Relaxed crystal structures

CdZn4Te4Se (Imm2), relaxed in r2SCAN+rVV10:
{"group": "Imm2", "cell": {"a": 4.304, "b": 21.417, "c": 6.097}, "sites": [["Cd", "2a", 0, 0, 0], ["Zn", "4d", 0, 0.2029, 0.0334], ["Zn", "4d", 0, 0.4032, 0.0313], ["Te", "4d", 0, 0.1029, 0.2845], ["Te", "4d", 0, 0.3027, 0.2844], ["Se", "2b", 0, 0.5, 0.2459]]}
